Relaxed crystal structures

Ni3SiO5 (R-3), relaxed in r2SCAN+U:
{"group": "R-3", "cell": {"a": 5.131, "c": 28.145}, "sites": [["Ni", "18f", 0.3497, -0.0018, 0.3766], ["Si", "6c", 0, 0, 0.4433], ["O", "3a", 0, 0, 0], ["O", "6c", 0, 0, 0.3322], ["O", "18f", 0.708, 0.0016, 0.4189], ["O", "3b", 0, 0, 0.5]]}

Ni10Re2O17 (P-3), relaxed in r2SCAN+U:
{"group": "P-3", "cell": {"a": 5.148, "c": 14.479}, "sites": [["O", "1a", 0, 0, 0], ["O", "2d", "1/3", "2/3", 0.0006], ["Ni", "6g", 0.3321, -0.0085, 0.0833], ["O", "6g", 0.6889, 0.0227, 0.1648], ["Ni", "2c", 0, 0, 0.2393], ["Ni", "2d", "2/3", "1/3", 0.2395], ["O", "6g", 0.6567, 0.6686, 0.331], ["Re", "2d", "1/3", "2/3", 0.3696], ["O", "2d", "1/3", "2/3", 0.4867]]}

Ni6V2O11 (P-3), relaxed in r2SCAN+U:
{"group": "P-3", "cell": {"a": 5.166, "c": 9.711}, "sites": [["O", "1a", 0, 0, 0], ["O", "2d", "1/3", "2/3", -0.0019], ["Ni", "6g", 0.6784, 0.6649, 0.1249], ["O", "6g", 0.024, 0.6696, 0.2426], ["V", "2d", "1/3", "2/3", 0.3268], ["O", "2d", "1/3", "2/3", 0.4895]]}

Li24Ni9Ge2O25 (P-31m), relaxed in r2SCAN+U:
{"group": "P-31m", "cell": {"a": 5.399, "c": 22.517}, "sites": [["Li", "2e", 0, 0, 0.241], ["Li", "4h", "1/3", "2/3", 0.2445], ["Li", "6k", 0.3137, 0, 0.3021], ["Li", "6k", 0.3373, 0, 0.8181], ["Li", "6k", 0.3862, 0, 0.6302], ["Ni", "1a", 0, 0, 0], ["Ni", "2c", "1/3", "2/3", 0], ["Ni", "6k", 0.3331, 0, 0.1023], ["Ge", "2e", 0, 0, 0.4236], ["O", "1b", 0, 0, 0.5], ["O", "2e", 0, 0, 0.1544], ["O", "4h", "1/3", "2/3", 0.1538], ["O", "6k", 0.2921, 0, 0.3898], ["O", "6k", 0.3332, 0, 0.949], ["O", "6k", 0.3394, 0, 0.7269]]}

Li10Ni4GeO11 (P-1), relaxed in r2SCAN+U:
{"group": "P-1", "cell": {"a": 5.363, "b": 5.407, "c": 19.93, "alpha": 89.93, "beta": 89.99, "gamma": 60.45}, "sites": [["Li", "2i", 0, 0.333, 0.0335], ["Li", "2i", 0.0016, 0.9994, 0.1037], ["Li", "2i", 0.0226, 0.6719, 0.7146], ["Li", "2i", 0.2991, 0.0331, 0.7147], ["Li", "2i", 0.3291, 0.3388, 0.6036], ["Li", "2i", 0.3309, 0.698, 0.285], ["Li", "2i", 0.3316, 0.3348, 0.8968], ["Li", "2i", 0.3333, 0.0003, 0.9665], ["Li", "2i", 0.3328, 0.6668, 0.0334], ["Li", "2i", 0.3355, 0.3323, 0.1018], ["Ni", "2i", 0.0011, 0.6657, 0.1927], ["Ni", "2i", 0.3311, 0.668, 0.8068], ["Ni", "2i", 0.3365, 0.9974, 0.1928], ["Ni", "2i", 0.3429, 0.3305, 0.3643], ["Ge", "2i", 0.0015, 0.9996, 0.4127], ["O", "1a", 0, 0, 0], ["O", "1b", 0, 0, 0.5], ["O", "2i", 0.0025, 0.9986, 0.2458], ["O", "2i", 0.0036, 0.6912, 0.6156], ["O", "2i", 0.0045, 0.333, 0.1342], ["O", "2i", 0.2988, 0.0177, 0.6156], ["O", "2i", 0.3088, 0.6998, 0.384], ["O", "2i", 0.3299, 0.3366, 0.7523], ["O", "2i", 0.3334, 0.3334, 0.9996], ["O", "2i", 0.3344, 0.6616, 0.1342], ["O", "2i", 0.3368, 0.9974, 0.8659], ["O", "2i", 0.3386, 0.3302, 0.2627]]}

Li36Ni9Ge2O31 (C2), relaxed in r2SCAN+U:
{"group": "C2", "cell": {"a": 5.394, "b": 9.307, "c": 28.07, "beta": 93.61}, "sites": [["Li", "4c", 0.0129, 0, 0.5678], ["Li", "4c", 0.0496, 0.6794, 0.5688], ["Li", "4c", 0.0534, 0.1744, 0.1613], ["Li", "4c", 0.0529, 0.5074, 0.1613], ["Li", "4c", 0.0532, 0.8411, 0.1613], ["Li", "4c", 0.0975, 0.4928, 0.3404], ["Li", "4c", 0.1023, 0.8548, 0.3412], ["Li", "4c", 0.129, 0.0077, 0.8864], ["Li", "4c", 0.129, 0.341, 0.8864], ["Li", "4c", 0.1289, 0.6743, 0.8864], ["Li", "4c", 0.1352, 0.1761, 0.34], ["Li", "4c", 0.1877, 0.0077, 0.0642], ["Li", "4c", 0.1877, 0.341, 0.0642], ["Li", "4c", 0.1877, 0.6743, 0.0642], ["Li", "4c", 0.2148, 0.1674, 0.6146], ["Li", "4c", 0.2364, 0.0079, 0.2111], ["Li", "4c", 0.2362, 0.6741, 0.2101], ["Li", "4c", 0.2369, 0.3409, 0.2111], ["Ni", "2a", 0, 0.1743, 0], ["Ni", "2a", 0, 0.5076, 0], ["Ni", "2a", 0, 0.841, 0], ["Ni", "4c", 0.0738, 0.6745, 0.725], ["Ni", "4c", 0.0765, 0.0083, 0.725], ["Ni", "4c", 0.077, 0.3402, 0.7252], ["Ge", "4c", 0.0168, 0.3589, 0.5616], ["O", "2b", 0, 0.4009, 0.5], ["O", "4c", 0.0745, 0.1745, 0.2331], ["O", "4c", 0.0777, 0.5085, 0.2331], ["O", "4c", 0.0782, 0.8399, 0.2331], ["O", "4c", 0.1084, 0.1916, 0.4233], ["O", "4c", 0.1335, 0.508, 0.4153], ["O", "4c", 0.1526, 0.0076, 0.9582], ["O", "4c", 0.1526, 0.341, 0.9582], ["O", "4c", 0.1527, 0.6743, 0.9582], ["O", "4c", 0.1684, 0.8376, 0.4189], ["O", "4c", 0.2121, 0.0077, 0.1375], ["O", "4c", 0.2122, 0.341, 0.1375], ["O", "4c", 0.212, 0.6743, 0.1374], ["O", "4c", 0.2266, 0.174, 0.6792], ["O", "4c", 0.2275, 0.8407, 0.6851], ["O", "4c", 0.2302, 0.5085, 0.6851]]}

Li36Ni9Ge2O31 (C2), relaxed in r2SCAN+U:
{"group": "C2", "cell": {"a": 5.401, "b": 9.327, "c": 28.74, "beta": 97.77}, "sites": [["Ni", "2a", 0, 0.1743, 0], ["Ni", "2a", 0, 0.5076, 0], ["Ni", "2a", 0, 0.841, 0], ["O", "4c", 0.3633, 0.1743, 0.0411], ["O", "4c", 0.3632, 0.5077, 0.0411], ["O", "4c", 0.3632, 0.8409, 0.0411], ["Li", "4c", 0.7117, 0.1743, 0.0627], ["Li", "4c", 0.7119, 0.5076, 0.0628], ["Li", "4c", 0.7119, 0.841, 0.0628], ["Li", "4c", 0.4161, 0.1743, 0.1127], ["Li", "4c", 0.4142, 0.5083, 0.1127], ["Li", "4c", 0.4143, 0.8403, 0.1127], ["O", "4c", 0.7636, 0.1743, 0.1345], ["O", "4c", 0.7634, 0.5076, 0.1342], ["O", "4c", 0.7635, 0.841, 0.1342], ["Ni", "4c", 0.1312, 0.1743, 0.1754], ["Ni", "4c", 0.1244, 0.5054, 0.1754], ["Ni", "4c", 0.1245, 0.8432, 0.1754], ["O", "4c", 0.4926, 0.1741, 0.2165], ["O", "4c", 0.4889, 0.5092, 0.2166], ["O", "4c", 0.4883, 0.8396, 0.2166], ["Li", "4c", 0.8332, 0.1742, 0.2312], ["Li", "4c", 0.8406, 0.5076, 0.2408], ["Li", "4c", 0.8409, 0.8411, 0.2406], ["Li", "4c", 0.5545, 0.1739, 0.2901], ["Li", "4c", 0.5382, 0.5151, 0.2901], ["Li", "4c", 0.5362, 0.8339, 0.2899], ["O", "4c", 0.9042, 0.1748, 0.3261], ["O", "4c", 0.8898, 0.5081, 0.3089], ["O", "4c", 0.8897, 0.8406, 0.3079], ["Li", "4c", 0.3149, 0.1772, 0.3446], ["Li", "4c", 0.2133, 0.8728, 0.3427], ["Li", "4c", 0.2178, 0.4728, 0.3422], ["Ge", "4c", 0.9417, 0.1725, 0.3908], ["O", "4c", 0.2637, 0.1683, 0.4103], ["O", "4c", 0.3097, 0.8313, 0.4071], ["O", "4c", 0.2991, 0.5166, 0.406], ["Li", "4c", 0.9758, 0.5048, 0.4192], ["Li", "4c", 1.0118, 0.8615, 0.4367], ["Li", "4c", 0.7569, 0.7147, 0.4741], ["O", "2b", 0, 0.8187, 0.5]]}
